Relaxed structures from a DFT study of these cases:
- a single Ir adatom on Ir(111)
- a 2-atom Ir cluster on Ir(111)
- a 3-atom Ir cluster on Ir(111)
- a 4-atom Ir cluster on Ir(111)
- a 5-atom Ir cluster on Ir(111)
- a 6-atom Ir cluster on Ir(111)

They can include metastable forms and reference structures, such as a clean host or a free molecule. Learned potentials proposed many of the starting structures, and made any amorphous part.

A slab (Ir65, net moment 1.5 μB), relaxed in r2SCAN+rVV10 with the first 32 atoms held:
65
Lattice="10.8442 0 0 5.4221 9.3913 0 0 0 25.1" pbc="T T F"
Ir 1.356 0.783 2
Ir 4.067 0.783 2
Ir 6.778 0.783 2
Ir 9.489 0.783 2
Ir 2.711 3.13 2
Ir 5.422 3.13 2
Ir 8.133 3.13 2
Ir 10.844 3.13 2
Ir 4.067 5.478 2
Ir 6.778 5.478 2
Ir 9.489 5.478 2
Ir 12.2 5.478 2
Ir 5.422 7.826 2
Ir 8.133 7.826 2
Ir 10.844 7.826 2
Ir 13.555 7.826 2
Ir 2.711 1.565 4.214
Ir 5.422 1.565 4.214
Ir 8.133 1.565 4.214
Ir 10.844 1.565 4.214
Ir 4.067 3.913 4.214
Ir 6.778 3.913 4.214
Ir 9.489 3.913 4.214
Ir 12.2 3.913 4.214
Ir 5.422 6.261 4.214
Ir 8.133 6.261 4.214
Ir 10.844 6.261 4.214
Ir 13.555 6.261 4.214
Ir 6.778 8.609 4.214
Ir 9.489 8.609 4.214
Ir 12.2 8.609 4.214
Ir 14.911 8.609 4.214
Ir 2.711 -0.001 6.392
Ir 8.132 0 6.392
Ir 4.059 2.351 6.384
Ir 6.785 2.352 6.384
Ir 9.498 2.357 6.405
Ir 12.189 2.355 6.404
Ir 5.421 4.695 6.392
Ir 8.145 4.699 6.405
Ir 10.843 4.695 6.414
Ir 13.541 4.698 6.405
Ir 4.066 7.043 6.382
Ir 6.774 7.044 6.383
Ir 9.49 7.031 6.404
Ir 12.195 7.03 6.405
Ir 5.421 9.388 6.383
Ir 10.843 9.383 6.384
Ir 1.361 0.769 8.563
Ir 4.075 0.787 8.563
Ir 6.774 0.787 8.563
Ir 9.484 0.771 8.564
Ir 10.846 3.002 8.635
Ir 2.736 3.115 8.566
Ir 5.424 3.125 8.563
Ir 8.111 3.118 8.567
Ir 4.079 5.479 8.563
Ir 6.765 5.48 8.564
Ir 9.379 5.544 8.635
Ir 12.309 5.541 8.636
Ir 5.422 7.826 8.561
Ir 8.125 7.838 8.563
Ir 13.563 7.837 8.563
Ir 10.844 7.855 8.566
Ir 10.842 4.695 10.397

A slab (Ir65, net moment 1.9 μB), relaxed in r2SCAN+rVV10 with the first 32 atoms held:
65
Lattice="10.8442 0 0 5.4221 9.3913 0 0 0 25.1" pbc="T T F"
Ir 1.356 0.783 2
Ir 4.067 0.783 2
Ir 6.778 0.783 2
Ir 9.489 0.783 2
Ir 2.711 3.13 2
Ir 5.422 3.13 2
Ir 8.133 3.13 2
Ir 10.844 3.13 2
Ir 4.067 5.478 2
Ir 6.778 5.478 2
Ir 9.489 5.478 2
Ir 12.2 5.478 2
Ir 5.422 7.826 2
Ir 8.133 7.826 2
Ir 10.844 7.826 2
Ir 13.555 7.826 2
Ir 2.711 1.565 4.214
Ir 5.422 1.565 4.214
Ir 8.133 1.565 4.214
Ir 10.844 1.565 4.214
Ir 4.067 3.913 4.214
Ir 6.778 3.913 4.214
Ir 9.489 3.913 4.214
Ir 12.2 3.913 4.214
Ir 5.422 6.261 4.214
Ir 8.133 6.261 4.214
Ir 10.844 6.261 4.214
Ir 13.555 6.261 4.214
Ir 6.778 8.609 4.214
Ir 9.489 8.609 4.214
Ir 12.2 8.609 4.214
Ir 14.911 8.609 4.214
Ir 0.014 0.008 6.402
Ir 2.711 0.007 6.405
Ir 5.408 0.008 6.401
Ir 8.133 0.001 6.384
Ir 1.361 2.344 6.404
Ir 4.061 2.344 6.405
Ir 6.773 2.35 6.392
Ir 9.493 2.35 6.392
Ir 2.711 4.679 6.401
Ir 5.422 4.691 6.392
Ir 8.133 4.696 6.388
Ir 10.845 4.691 6.391
Ir 4.067 7.043 6.384
Ir 6.782 7.046 6.392
Ir 9.485 7.046 6.391
Ir 12.199 7.043 6.384
Ir 6.779 0.777 8.559
Ir 9.487 0.776 8.559
Ir 5.451 3.147 8.571
Ir 8.133 3.132 8.565
Ir 10.814 3.147 8.57
Ir 4.062 5.482 8.559
Ir 6.779 5.478 8.565
Ir 9.488 5.478 8.564
Ir 12.204 5.482 8.559
Ir 5.416 7.828 8.559
Ir 8.133 7.792 8.57
Ir 10.85 7.828 8.559
Ir 13.555 7.826 8.558
Ir 1.286 0.743 8.656
Ir 4.136 0.742 8.656
Ir 2.71 3.211 8.656
Ir 2.712 1.566 10.484

A slab (Ir65), relaxed in RPBE with the first 32 atoms held:
65
Lattice="10.9924 0 0 5.4962 9.5197 0 0 0 25.4431" pbc="T T F"
Ir 1.375 0.794 2.027
Ir 4.122 0.794 2.027
Ir 6.871 0.794 2.027
Ir 9.619 0.794 2.027
Ir 2.748 3.173 2.027
Ir 5.496 3.173 2.027
Ir 8.244 3.173 2.027
Ir 10.992 3.173 2.027
Ir 4.122 5.553 2.027
Ir 6.871 5.553 2.027
Ir 9.619 5.553 2.027
Ir 12.367 5.553 2.027
Ir 5.496 7.933 2.027
Ir 8.244 7.933 2.027
Ir 10.992 7.933 2.027
Ir 13.74 7.933 2.027
Ir 2.748 1.586 4.272
Ir 5.496 1.586 4.272
Ir 8.244 1.586 4.272
Ir 10.992 1.586 4.272
Ir 4.122 3.966 4.272
Ir 6.871 3.966 4.272
Ir 9.619 3.966 4.272
Ir 12.367 3.966 4.272
Ir 5.496 6.347 4.272
Ir 8.244 6.347 4.272
Ir 10.992 6.347 4.272
Ir 13.74 6.347 4.272
Ir 6.871 8.727 4.272
Ir 9.619 8.727 4.272
Ir 12.367 8.727 4.272
Ir 15.115 8.727 4.272
Ir 2.748 0 6.474
Ir 8.246 -0.001 6.474
Ir 4.117 2.383 6.466
Ir 6.876 2.383 6.465
Ir 9.627 2.391 6.488
Ir 12.358 2.392 6.489
Ir 5.497 4.761 6.474
Ir 8.258 4.762 6.488
Ir 10.993 4.76 6.501
Ir 13.727 4.762 6.488
Ir 4.125 7.141 6.466
Ir 6.869 7.141 6.466
Ir 9.624 7.126 6.489
Ir 12.362 7.127 6.488
Ir 5.497 9.518 6.466
Ir 10.993 9.513 6.466
Ir 1.379 0.781 8.676
Ir 4.127 0.796 8.675
Ir 6.864 0.796 8.675
Ir 9.613 0.78 8.675
Ir 2.774 3.159 8.679
Ir 5.496 3.166 8.675
Ir 8.218 3.158 8.678
Ir 4.137 5.555 8.676
Ir 6.856 5.555 8.675
Ir 5.497 7.933 8.673
Ir 8.236 7.944 8.675
Ir 13.75 7.945 8.675
Ir 10.993 7.962 8.679
Ir 10.992 3.023 8.76
Ir 9.488 5.628 8.76
Ir 12.499 5.629 8.76
Ir 10.995 4.761 10.512

A slab (Ir65), relaxed in PBEsol with the first 32 atoms held:
65
Lattice="10.834 0 0 5.417 9.3825 0 0 0 25.0764" pbc="T T F"
Ir 1.355 0.782 1.998
Ir 4.063 0.782 1.998
Ir 6.772 0.782 1.998
Ir 9.48 0.782 1.998
Ir 2.708 3.127 1.998
Ir 5.417 3.127 1.998
Ir 8.125 3.127 1.998
Ir 10.834 3.127 1.998
Ir 4.063 5.473 1.998
Ir 6.772 5.473 1.998
Ir 9.48 5.473 1.998
Ir 12.188 5.473 1.998
Ir 5.417 7.819 1.998
Ir 8.125 7.819 1.998
Ir 10.834 7.819 1.998
Ir 13.542 7.819 1.998
Ir 2.708 1.564 4.21
Ir 5.417 1.564 4.21
Ir 8.125 1.564 4.21
Ir 10.834 1.564 4.21
Ir 4.063 3.909 4.21
Ir 6.772 3.909 4.21
Ir 9.48 3.909 4.21
Ir 12.189 3.909 4.21
Ir 5.417 6.255 4.21
Ir 8.125 6.255 4.21
Ir 10.834 6.255 4.21
Ir 13.542 6.255 4.21
Ir 6.772 8.601 4.21
Ir 9.48 8.601 4.21
Ir 12.188 8.601 4.21
Ir 14.897 8.601 4.21
Ir 0.001 -0.001 6.379
Ir 2.709 0 6.385
Ir 8.127 0 6.385
Ir 4.059 2.349 6.379
Ir 6.776 2.348 6.378
Ir 9.486 2.355 6.398
Ir 12.182 2.356 6.399
Ir 5.418 4.692 6.385
Ir 8.137 4.692 6.398
Ir 10.835 4.692 6.417
Ir 13.532 4.693 6.398
Ir 4.065 7.038 6.38
Ir 6.771 7.038 6.379
Ir 9.486 7.026 6.399
Ir 12.185 7.027 6.398
Ir 10.835 9.378 6.379
Ir 1.359 0.769 8.554
Ir 4.066 0.784 8.553
Ir 6.765 0.784 8.553
Ir 9.474 0.768 8.554
Ir 10.833 2.985 8.628
Ir 2.731 3.115 8.559
Ir 5.416 3.121 8.553
Ir 8.102 3.114 8.558
Ir 4.078 5.475 8.554
Ir 6.757 5.474 8.553
Ir 9.356 5.543 8.629
Ir 12.313 5.545 8.628
Ir 5.418 7.819 8.551
Ir 8.117 7.829 8.554
Ir 10.834 7.844 8.559
Ir 13.551 7.831 8.554
Ir 10.836 4.692 10.361

A slab (Ir66, net moment 0.7 μB), relaxed in r2SCAN+rVV10 with the first 32 atoms held:
66
Lattice="10.8442 0 0 5.4221 9.3913 0 0 0 25.1" pbc="T T F"
Ir 1.356 0.783 2
Ir 4.067 0.783 2
Ir 6.778 0.783 2
Ir 9.489 0.783 2
Ir 2.711 3.13 2
Ir 5.422 3.13 2
Ir 8.133 3.13 2
Ir 10.844 3.13 2
Ir 4.067 5.478 2
Ir 6.778 5.478 2
Ir 9.489 5.478 2
Ir 12.2 5.478 2
Ir 5.422 7.826 2
Ir 8.133 7.826 2
Ir 10.844 7.826 2
Ir 13.555 7.826 2
Ir 2.711 1.565 4.214
Ir 5.422 1.565 4.214
Ir 8.133 1.565 4.214
Ir 10.844 1.565 4.214
Ir 4.067 3.913 4.214
Ir 6.778 3.913 4.214
Ir 9.489 3.913 4.214
Ir 12.2 3.913 4.214
Ir 5.422 6.261 4.214
Ir 8.133 6.261 4.214
Ir 10.844 6.261 4.214
Ir 13.555 6.261 4.214
Ir 6.778 8.609 4.214
Ir 9.489 8.609 4.214
Ir 12.2 8.609 4.214
Ir 14.911 8.609 4.214
Ir 5.423 0.003 6.39
Ir 8.118 0.008 6.418
Ir 12.198 2.348 6.379
Ir 4.075 2.353 6.399
Ir 6.771 2.351 6.405
Ir 9.468 2.351 6.399
Ir 2.714 4.695 6.39
Ir 5.422 4.688 6.405
Ir 8.124 4.69 6.415
Ir 10.847 4.697 6.385
Ir 4.066 7.027 6.418
Ir 6.77 7.024 6.399
Ir 9.492 7.045 6.385
Ir 12.201 7.044 6.383
Ir 8.132 9.39 6.379
Ir 16.254 9.384 6.388
Ir 6.774 0.73 8.639
Ir 1.357 0.783 8.559
Ir 4.037 0.763 8.558
Ir 9.51 0.773 8.576
Ir 2.679 3.115 8.558
Ir 5.332 3.079 8.598
Ir 10.861 3.131 8.557
Ir 8.25 3.169 8.622
Ir 4.019 5.502 8.639
Ir 9.519 5.496 8.557
Ir 12.21 5.485 8.562
Ir 6.869 5.56 8.622
Ir 5.425 7.849 8.576
Ir 8.143 7.84 8.558
Ir 10.855 7.832 8.562
Ir 13.553 7.825 8.574
Ir 6.856 2.555 10.527
Ir 5.641 4.658 10.527

A slab (Ir66, net moment 1.6 μB), relaxed in r2SCAN+rVV10 with the first 32 atoms held:
66
Lattice="10.8442 0 0 5.4221 9.3913 0 0 0 25.1" pbc="T T F"
Ir 1.356 0.783 2
Ir 4.067 0.783 2
Ir 6.778 0.783 2
Ir 9.489 0.783 2
Ir 2.711 3.13 2
Ir 5.422 3.13 2
Ir 8.133 3.13 2
Ir 10.844 3.13 2
Ir 4.067 5.478 2
Ir 6.778 5.478 2
Ir 9.489 5.478 2
Ir 12.2 5.478 2
Ir 5.422 7.826 2
Ir 8.133 7.826 2
Ir 10.844 7.826 2
Ir 13.555 7.826 2
Ir 2.711 1.565 4.214
Ir 5.422 1.565 4.214
Ir 8.133 1.565 4.214
Ir 10.844 1.565 4.214
Ir 4.067 3.913 4.214
Ir 6.778 3.913 4.214
Ir 9.489 3.913 4.214
Ir 12.2 3.913 4.214
Ir 5.422 6.261 4.214
Ir 8.133 6.261 4.214
Ir 10.844 6.261 4.214
Ir 13.555 6.261 4.214
Ir 6.778 8.609 4.214
Ir 9.489 8.609 4.214
Ir 12.2 8.609 4.214
Ir 14.911 8.609 4.214
Ir 2.711 -0.001 6.397
Ir 5.413 0.002 6.391
Ir 8.131 0.001 6.384
Ir 9.486 2.348 6.381
Ir 1.369 2.351 6.397
Ir 4.073 2.353 6.406
Ir 6.764 2.353 6.398
Ir 2.726 4.697 6.411
Ir 5.428 4.691 6.401
Ir 8.12 4.703 6.398
Ir 10.842 4.695 6.384
Ir 4.072 7.029 6.41
Ir 6.776 7.034 6.406
Ir 9.482 7.049 6.391
Ir 12.195 7.045 6.39
Ir 5.424 9.377 6.397
Ir 1.345 0.789 8.565
Ir 4.057 0.764 8.578
Ir 6.777 0.788 8.56
Ir 9.488 0.788 8.558
Ir 2.667 3.132 8.636
Ir 5.462 3.075 8.64
Ir 8.136 3.128 8.553
Ir 10.841 3.13 8.558
Ir 3.971 5.535 8.61
Ir 6.844 5.471 8.638
Ir 9.482 5.476 8.559
Ir 12.153 5.492 8.562
Ir 8.144 7.844 8.578
Ir 10.838 7.829 8.568
Ir 5.398 7.865 8.634
Ir 13.52 7.861 8.562
Ir 4.262 3.962 10.577
Ir 5.478 6.069 10.578

A slab (Ir66, net moment 1.8 μB), relaxed in r2SCAN+rVV10 with the first 32 atoms held:
66
Lattice="10.8442 0 0 5.4221 9.3913 0 0 0 25.1" pbc="T T F"
Ir 1.356 0.783 2
Ir 4.067 0.783 2
Ir 6.778 0.783 2
Ir 9.489 0.783 2
Ir 2.711 3.13 2
Ir 5.422 3.13 2
Ir 8.133 3.13 2
Ir 10.844 3.13 2
Ir 4.067 5.478 2
Ir 6.778 5.478 2
Ir 9.489 5.478 2
Ir 12.2 5.478 2
Ir 5.422 7.826 2
Ir 8.133 7.826 2
Ir 10.844 7.826 2
Ir 13.555 7.826 2
Ir 2.711 1.565 4.214
Ir 5.422 1.565 4.214
Ir 8.133 1.565 4.214
Ir 10.844 1.565 4.214
Ir 4.067 3.913 4.214
Ir 6.778 3.913 4.214
Ir 9.489 3.913 4.214
Ir 12.2 3.913 4.214
Ir 5.422 6.261 4.214
Ir 8.133 6.261 4.214
Ir 10.844 6.261 4.214
Ir 13.555 6.261 4.214
Ir 6.778 8.609 4.214
Ir 9.489 8.609 4.214
Ir 12.2 8.609 4.214
Ir 14.911 8.609 4.214
Ir 8.132 -0.001 6.386
Ir 10.842 0 6.386
Ir 1.354 2.347 6.393
Ir 4.066 2.34 6.384
Ir 6.778 2.347 6.392
Ir 9.488 2.347 6.386
Ir 5.429 4.7 6.385
Ir 8.143 4.707 6.406
Ir 10.834 4.706 6.405
Ir 13.548 4.699 6.384
Ir 4.066 7.044 6.392
Ir 6.792 7.046 6.407
Ir 9.488 7.043 6.399
Ir 12.184 7.045 6.406
Ir 8.137 9.378 6.405
Ir 10.837 9.378 6.406
Ir 1.347 0.794 8.564
Ir 4.066 0.818 8.565
Ir 6.784 0.792 8.563
Ir 9.488 0.782 8.564
Ir 2.718 3.134 8.563
Ir 5.418 3.133 8.563
Ir 8.127 3.119 8.564
Ir 10.85 3.117 8.564
Ir 9.49 5.362 8.626
Ir 4.067 5.473 8.562
Ir 6.748 5.462 8.566
Ir 12.231 5.461 8.565
Ir 5.41 7.827 8.564
Ir 13.567 7.827 8.563
Ir 8.036 7.885 8.624
Ir 10.94 7.882 8.623
Ir 9.484 7.036 10.42
Ir 9.494 7.06 12.666

A slab (Ir66), relaxed in RPBE with the first 32 atoms held:
66
Lattice="10.9924 0 0 5.4962 9.5197 0 0 0 25.4431" pbc="T T F"
Ir 1.375 0.794 2.027
Ir 4.122 0.794 2.027
Ir 6.871 0.794 2.027
Ir 9.619 0.794 2.027
Ir 2.748 3.173 2.027
Ir 5.496 3.173 2.027
Ir 8.244 3.173 2.027
Ir 10.992 3.173 2.027
Ir 4.122 5.553 2.027
Ir 6.871 5.553 2.027
Ir 9.619 5.553 2.027
Ir 12.367 5.553 2.027
Ir 5.496 7.933 2.027
Ir 8.244 7.933 2.027
Ir 10.992 7.933 2.027
Ir 13.74 7.933 2.027
Ir 2.748 1.586 4.272
Ir 5.496 1.586 4.272
Ir 8.244 1.586 4.272
Ir 10.992 1.586 4.272
Ir 4.122 3.966 4.272
Ir 6.871 3.966 4.272
Ir 9.619 3.966 4.272
Ir 12.367 3.966 4.272
Ir 5.496 6.347 4.272
Ir 8.244 6.347 4.272
Ir 10.992 6.347 4.272
Ir 13.74 6.347 4.272
Ir 6.871 8.727 4.272
Ir 9.619 8.727 4.272
Ir 12.367 8.727 4.272
Ir 15.115 8.727 4.272
Ir 5.499 0.005 6.473
Ir 8.23 0.011 6.5
Ir 4.133 2.386 6.482
Ir 6.863 2.385 6.495
Ir 9.597 2.386 6.485
Ir 12.366 2.381 6.461
Ir 2.754 4.759 6.473
Ir 5.498 4.751 6.495
Ir 8.236 4.755 6.501
Ir 10.998 4.764 6.468
Ir 4.124 7.122 6.5
Ir 6.865 7.119 6.485
Ir 9.624 7.142 6.468
Ir 12.371 7.143 6.468
Ir 8.245 9.518 6.461
Ir 16.478 9.514 6.472
Ir 1.374 0.793 8.672
Ir 4.089 0.77 8.669
Ir 9.64 0.784 8.688
Ir 5.394 3.115 8.717
Ir 2.711 3.157 8.668
Ir 8.373 3.216 8.743
Ir 11.013 3.175 8.669
Ir 6.972 5.644 8.743
Ir 9.652 5.572 8.669
Ir 12.377 5.561 8.674
Ir 11.005 7.939 8.674
Ir 13.738 7.932 8.685
Ir 5.499 7.957 8.688
Ir 8.255 7.95 8.669
Ir 6.867 0.737 8.764
Ir 4.072 5.579 8.763
Ir 6.952 2.592 10.662
Ir 5.721 4.726 10.662

A slab (Ir66), relaxed in PBEsol with the first 32 atoms held:
66
Lattice="10.834 0 0 5.417 9.3825 0 0 0 25.0764" pbc="T T F"
Ir 1.355 0.782 1.998
Ir 4.063 0.782 1.998
Ir 6.772 0.782 1.998
Ir 9.48 0.782 1.998
Ir 2.708 3.127 1.998
Ir 5.417 3.127 1.998
Ir 8.125 3.127 1.998
Ir 10.834 3.127 1.998
Ir 4.063 5.473 1.998
Ir 6.772 5.473 1.998
Ir 9.48 5.473 1.998
Ir 12.188 5.473 1.998
Ir 5.417 7.819 1.998
Ir 8.125 7.819 1.998
Ir 10.834 7.819 1.998
Ir 13.542 7.819 1.998
Ir 2.708 1.564 4.21
Ir 5.417 1.564 4.21
Ir 8.125 1.564 4.21
Ir 10.834 1.564 4.21
Ir 4.063 3.909 4.21
Ir 6.772 3.909 4.21
Ir 9.48 3.909 4.21
Ir 12.189 3.909 4.21
Ir 5.417 6.255 4.21
Ir 8.125 6.255 4.21
Ir 10.834 6.255 4.21
Ir 13.542 6.255 4.21
Ir 6.772 8.601 4.21
Ir 9.48 8.601 4.21
Ir 12.188 8.601 4.21
Ir 14.897 8.601 4.21
Ir 5.419 0.005 6.386
Ir 8.113 0.009 6.411
Ir 4.069 2.349 6.39
Ir 9.463 2.349 6.395
Ir 12.187 2.345 6.373
Ir 6.767 2.35 6.406
Ir 2.714 4.691 6.386
Ir 5.419 4.685 6.405
Ir 8.119 4.688 6.408
Ir 10.839 4.694 6.38
Ir 4.064 7.021 6.411
Ir 6.766 7.021 6.395
Ir 9.485 7.04 6.38
Ir 12.193 7.039 6.381
Ir 8.125 9.381 6.374
Ir 16.241 9.377 6.385
Ir 4.032 0.76 8.549
Ir 2.674 3.111 8.549
Ir 10.852 3.129 8.548
Ir 9.511 5.491 8.548
Ir 8.136 7.834 8.548
Ir 6.767 0.727 8.637
Ir 1.353 0.781 8.55
Ir 9.498 0.774 8.568
Ir 5.319 3.071 8.582
Ir 8.244 3.168 8.613
Ir 4.014 5.497 8.637
Ir 12.197 5.48 8.553
Ir 6.866 5.555 8.612
Ir 5.42 7.839 8.568
Ir 10.844 7.822 8.553
Ir 13.54 7.817 8.564
Ir 6.842 2.548 10.505
Ir 5.628 4.652 10.505

A slab (Ir66, net moment 1 μB), relaxed in RPBE with the first 32 atoms held:
66
Lattice="10.9924 0 0 5.4962 9.5197 0 0 0 25.4431" pbc="T T F"
Ir 1.375 0.794 2.027
Ir 4.122 0.794 2.027
Ir 6.871 0.794 2.027
Ir 9.619 0.794 2.027
Ir 2.748 3.173 2.027
Ir 5.496 3.173 2.027
Ir 8.244 3.173 2.027
Ir 10.992 3.173 2.027
Ir 4.122 5.553 2.027
Ir 6.871 5.553 2.027
Ir 9.619 5.553 2.027
Ir 12.367 5.553 2.027
Ir 5.496 7.933 2.027
Ir 8.244 7.933 2.027
Ir 10.992 7.933 2.027
Ir 13.74 7.933 2.027
Ir 2.748 1.586 4.272
Ir 5.496 1.586 4.272
Ir 8.244 1.586 4.272
Ir 10.992 1.586 4.272
Ir 4.122 3.966 4.272
Ir 6.871 3.966 4.272
Ir 9.619 3.966 4.272
Ir 12.367 3.966 4.272
Ir 5.496 6.347 4.272
Ir 8.244 6.347 4.272
Ir 10.992 6.347 4.272
Ir 13.74 6.347 4.272
Ir 6.871 8.727 4.272
Ir 9.619 8.727 4.272
Ir 12.367 8.727 4.272
Ir 15.115 8.727 4.272
Ir 0 0 6.471
Ir 8.245 0 6.471
Ir 1.373 2.379 6.476
Ir 4.122 2.372 6.468
Ir 6.872 2.379 6.476
Ir 9.618 2.38 6.471
Ir 5.504 4.764 6.468
Ir 8.254 4.773 6.49
Ir 10.983 4.772 6.49
Ir 13.733 4.764 6.468
Ir 4.122 7.141 6.476
Ir 6.886 7.142 6.491
Ir 9.619 7.14 6.481
Ir 12.351 7.142 6.49
Ir 8.25 9.506 6.49
Ir 10.987 9.506 6.49
Ir 1.367 0.803 8.676
Ir 4.122 0.832 8.677
Ir 6.878 0.803 8.676
Ir 9.618 0.793 8.676
Ir 2.753 3.176 8.674
Ir 5.491 3.176 8.675
Ir 8.24 3.162 8.676
Ir 10.997 3.162 8.676
Ir 9.619 5.447 8.747
Ir 4.122 5.547 8.674
Ir 6.837 5.534 8.677
Ir 12.4 5.534 8.677
Ir 5.484 7.935 8.676
Ir 13.752 7.935 8.676
Ir 8.153 7.986 8.747
Ir 11.083 7.986 8.747
Ir 9.616 7.136 10.591
Ir 9.616 7.137 12.811

A slab (Ir66, net moment 0.7 μB), relaxed in PBEsol with the first 32 atoms held:
66
Lattice="10.834 0 0 5.417 9.3825 0 0 0 25.0764" pbc="T T F"
Ir 1.355 0.782 1.998
Ir 4.063 0.782 1.998
Ir 6.772 0.782 1.998
Ir 9.48 0.782 1.998
Ir 2.708 3.127 1.998
Ir 5.417 3.127 1.998
Ir 8.125 3.127 1.998
Ir 10.834 3.127 1.998
Ir 4.063 5.473 1.998
Ir 6.772 5.473 1.998
Ir 9.48 5.473 1.998
Ir 12.188 5.473 1.998
Ir 5.417 7.819 1.998
Ir 8.125 7.819 1.998
Ir 10.834 7.819 1.998
Ir 13.542 7.819 1.998
Ir 2.708 1.564 4.21
Ir 5.417 1.564 4.21
Ir 8.125 1.564 4.21
Ir 10.834 1.564 4.21
Ir 4.063 3.909 4.21
Ir 6.772 3.909 4.21
Ir 9.48 3.909 4.21
Ir 12.189 3.909 4.21
Ir 5.417 6.255 4.21
Ir 8.125 6.255 4.21
Ir 10.834 6.255 4.21
Ir 13.542 6.255 4.21
Ir 6.772 8.601 4.21
Ir 9.48 8.601 4.21
Ir 12.188 8.601 4.21
Ir 14.897 8.601 4.21
Ir 0 0 6.383
Ir 8.126 0 6.383
Ir 1.354 2.345 6.388
Ir 4.063 2.338 6.381
Ir 6.772 2.345 6.388
Ir 9.48 2.346 6.383
Ir 5.424 4.695 6.381
Ir 8.134 4.702 6.4
Ir 10.826 4.702 6.4
Ir 13.536 4.695 6.381
Ir 4.063 7.038 6.388
Ir 6.785 7.038 6.4
Ir 9.48 7.037 6.394
Ir 12.175 7.039 6.4
Ir 8.131 9.37 6.4
Ir 10.829 9.37 6.4
Ir 1.347 0.792 8.554
Ir 4.063 0.816 8.556
Ir 6.779 0.792 8.554
Ir 9.48 0.782 8.554
Ir 2.713 3.13 8.553
Ir 5.412 3.13 8.553
Ir 8.121 3.116 8.554
Ir 10.839 3.116 8.554
Ir 9.48 5.368 8.618
Ir 4.063 5.468 8.553
Ir 6.742 5.456 8.556
Ir 12.218 5.456 8.556
Ir 5.404 7.82 8.554
Ir 13.555 7.82 8.554
Ir 8.034 7.871 8.618
Ir 10.925 7.872 8.619
Ir 9.48 7.037 10.434
Ir 9.477 7.033 12.616

A slab (Ir67), relaxed in r2SCAN+rVV10 with the first 32 atoms held:
67
Lattice="10.8442 0 0 5.4221 9.3913 0 0 0 25.1" pbc="T T F"
Ir 1.356 0.783 2
Ir 4.067 0.783 2
Ir 6.778 0.783 2
Ir 9.489 0.783 2
Ir 2.711 3.13 2
Ir 5.422 3.13 2
Ir 8.133 3.13 2
Ir 10.844 3.13 2
Ir 4.067 5.478 2
Ir 6.778 5.478 2
Ir 9.489 5.478 2
Ir 12.2 5.478 2
Ir 5.422 7.826 2
Ir 8.133 7.826 2
Ir 10.844 7.826 2
Ir 13.555 7.826 2
Ir 2.711 1.565 4.214
Ir 5.422 1.565 4.214
Ir 8.133 1.565 4.214
Ir 10.844 1.565 4.214
Ir 4.067 3.913 4.214
Ir 6.778 3.913 4.214
Ir 9.489 3.913 4.214
Ir 12.2 3.913 4.214
Ir 5.422 6.261 4.214
Ir 8.133 6.261 4.214
Ir 10.844 6.261 4.214
Ir 13.555 6.261 4.214
Ir 6.778 8.609 4.214
Ir 9.489 8.609 4.214
Ir 12.2 8.609 4.214
Ir 14.911 8.609 4.214
Ir 1.365 2.358 6.4
Ir 4.067 2.367 6.418
Ir 6.768 2.357 6.399
Ir 9.489 2.364 6.408
Ir 5.421 4.703 6.4
Ir 8.127 4.699 6.416
Ir 10.85 4.699 6.416
Ir 13.556 4.703 6.4
Ir 4.067 7.026 6.395
Ir 6.78 7.028 6.395
Ir 9.488 7.029 6.393
Ir 12.196 7.028 6.395
Ir 5.421 9.389 6.38
Ir 8.131 9.385 6.385
Ir 10.846 9.385 6.386
Ir 13.556 9.389 6.38
Ir 1.341 0.738 8.56
Ir 4.066 0.736 8.554
Ir 6.793 0.738 8.56
Ir 9.489 0.782 8.558
Ir 2.691 3.024 8.613
Ir 5.443 3.024 8.613
Ir 8.131 3.1 8.629
Ir 10.845 3.102 8.628
Ir 4.064 5.537 8.602
Ir 9.487 5.483 8.593
Ir 5.416 7.825 8.551
Ir 8.128 7.814 8.563
Ir 10.847 7.815 8.563
Ir 13.559 7.824 8.551
Ir 6.794 5.524 8.663
Ir 12.179 5.526 8.667
Ir 4.068 4.067 10.568
Ir 6.525 4.107 10.632
Ir 12.454 4.104 10.632

A slab (Ir67), relaxed in r2SCAN+rVV10 with the first 32 atoms held:
67
Lattice="10.8442 0 0 5.4221 9.3913 0 0 0 25.1" pbc="T T F"
Ir 1.356 0.783 2
Ir 4.067 0.783 2
Ir 6.778 0.783 2
Ir 9.489 0.783 2
Ir 2.711 3.13 2
Ir 5.422 3.13 2
Ir 8.133 3.13 2
Ir 10.844 3.13 2
Ir 4.067 5.478 2
Ir 6.778 5.478 2
Ir 9.489 5.478 2
Ir 12.2 5.478 2
Ir 5.422 7.826 2
Ir 8.133 7.826 2
Ir 10.844 7.826 2
Ir 13.555 7.826 2
Ir 2.711 1.565 4.214
Ir 5.422 1.565 4.214
Ir 8.133 1.565 4.214
Ir 10.844 1.565 4.214
Ir 4.067 3.913 4.214
Ir 6.778 3.913 4.214
Ir 9.489 3.913 4.214
Ir 12.2 3.913 4.214
Ir 5.422 6.261 4.214
Ir 8.133 6.261 4.214
Ir 10.844 6.261 4.214
Ir 13.555 6.261 4.214
Ir 6.778 8.609 4.214
Ir 9.489 8.609 4.214
Ir 12.2 8.609 4.214
Ir 14.911 8.609 4.214
Ir 8.136 0.006 6.406
Ir 10.835 0 6.397
Ir 4.062 2.347 6.374
Ir 6.789 2.345 6.401
Ir 9.497 2.342 6.421
Ir 12.193 2.353 6.396
Ir 5.415 4.699 6.386
Ir 8.141 4.688 6.401
Ir 10.84 4.69 6.405
Ir 13.547 4.697 6.39
Ir 6.775 7.047 6.375
Ir 9.502 7.025 6.404
Ir 12.21 7.037 6.436
Ir 14.904 7.047 6.389
Ir 8.139 9.388 6.379
Ir 10.867 9.387 6.405
Ir 9.551 0.709 8.615
Ir 1.382 0.766 8.553
Ir 4.061 0.786 8.558
Ir 6.691 0.818 8.642
Ir 2.737 3.12 8.559
Ir 5.396 3.145 8.553
Ir 10.938 3.112 8.614
Ir 8.034 3.188 8.589
Ir 4.052 5.485 8.561
Ir 6.753 5.495 8.553
Ir 9.414 5.536 8.642
Ir 12.22 5.479 8.635
Ir 5.443 7.805 8.559
Ir 8.129 7.834 8.558
Ir 10.832 7.832 8.583
Ir 13.564 7.806 8.636
Ir 9.338 2.435 10.53
Ir 8.056 0.351 10.61
Ir 10.5 4.587 10.61
